Relaxed structures from a DFT study of SiH3 adsorbed on bare NiSi(010), in the setting Pnma, whose b is the shortest axis

They can include metastable forms and reference structures, such as a clean host or a free molecule. Learned potentials proposed many of the starting structures, and made any amorphous part.

A slab (40 Ni and 40 Si atoms), relaxed in vdW-DF2 with the first 32 atoms held:
80
Lattice="10.5823 0 0 0 11.5342 0 0 0 24.9504" pbc="T T F"
Si 4.347 0.486 5.198
Si 9.638 0.486 5.198
Si 1.701 2.396 5.198
Si 6.992 2.396 5.198
Ni 5.248 3.97 5.198
Ni 10.54 3.97 5.198
Ni 2.602 4.68 5.198
Ni 7.894 4.68 5.198
Si 4.347 6.254 5.198
Si 9.638 6.254 5.198
Si 1.701 8.164 5.198
Si 6.992 8.164 5.198
Ni 5.248 9.738 5.198
Ni 10.54 9.738 5.198
Ni 2.602 10.447 5.198
Ni 7.894 10.447 5.198
Ni 2.688 1.087 6.938
Ni 7.98 1.087 6.938
Ni 0.043 1.796 6.938
Ni 5.334 1.796 6.938
Si 3.59 3.37 6.938
Si 8.881 3.37 6.938
Si 0.944 5.28 6.938
Si 6.236 5.28 6.938
Ni 2.688 6.854 6.938
Ni 7.98 6.854 6.938
Ni 0.043 7.564 6.938
Ni 5.334 7.564 6.938
Si 3.59 9.138 6.938
Si 8.881 9.138 6.938
Si 0.944 11.048 6.938
Si 6.236 11.048 6.938
Si 4.303 0.463 8.63
Si 1.661 2.413 8.632
Si 6.95 2.435 8.638
Ni 10.521 3.977 8.648
Ni 2.615 4.652 8.649
Si 1.644 8.204 8.617
Si 6.965 8.176 8.649
Ni 5.261 9.789 8.642
Si 9.592 0.487 8.663
Ni 5.244 4.016 8.68
Ni 7.869 4.653 8.691
Si 4.331 6.232 8.661
Si 9.588 6.228 8.667
Ni 10.533 9.777 8.663
Ni 2.608 10.405 8.694
Ni 7.905 10.41 8.677
Ni 2.668 6.923 10.219
Ni 5.278 1.774 10.317
Si 1.027 5.28 10.281
Ni 5.375 7.556 10.294
Ni 2.665 1.143 10.365
Ni 7.934 1.169 10.395
Ni 10.572 1.773 10.413
Si 3.536 3.368 10.405
Si 8.876 3.354 10.416
Ni 7.947 6.874 10.433
Ni 0.015 7.496 10.384
Si 3.624 9.033 10.415
Si 8.909 9.052 10.4
Si 0.949 11.118 10.367
Si 6.246 11.125 10.365
Si 6.117 5.373 10.5
Ni 10.571 3.972 11.875
Ni 7.779 4.638 11.926
Ni 5.228 9.788 11.879
Ni 10.53 9.78 11.89
Ni 2.585 10.445 11.861
Ni 7.877 10.421 11.866
Si 4.356 0.394 12.024
Ni 5.11 3.973 11.975
Si 6.922 8.298 12.026
Si 9.599 0.374 12.083
Si 1.662 2.389 12.096
Si 6.876 2.504 12.091
Si 1.753 8.312 12.111
Si 9.518 6.099 12.154
Ni 1.237 6.151 12.41
Si 2.842 4.501 12.619
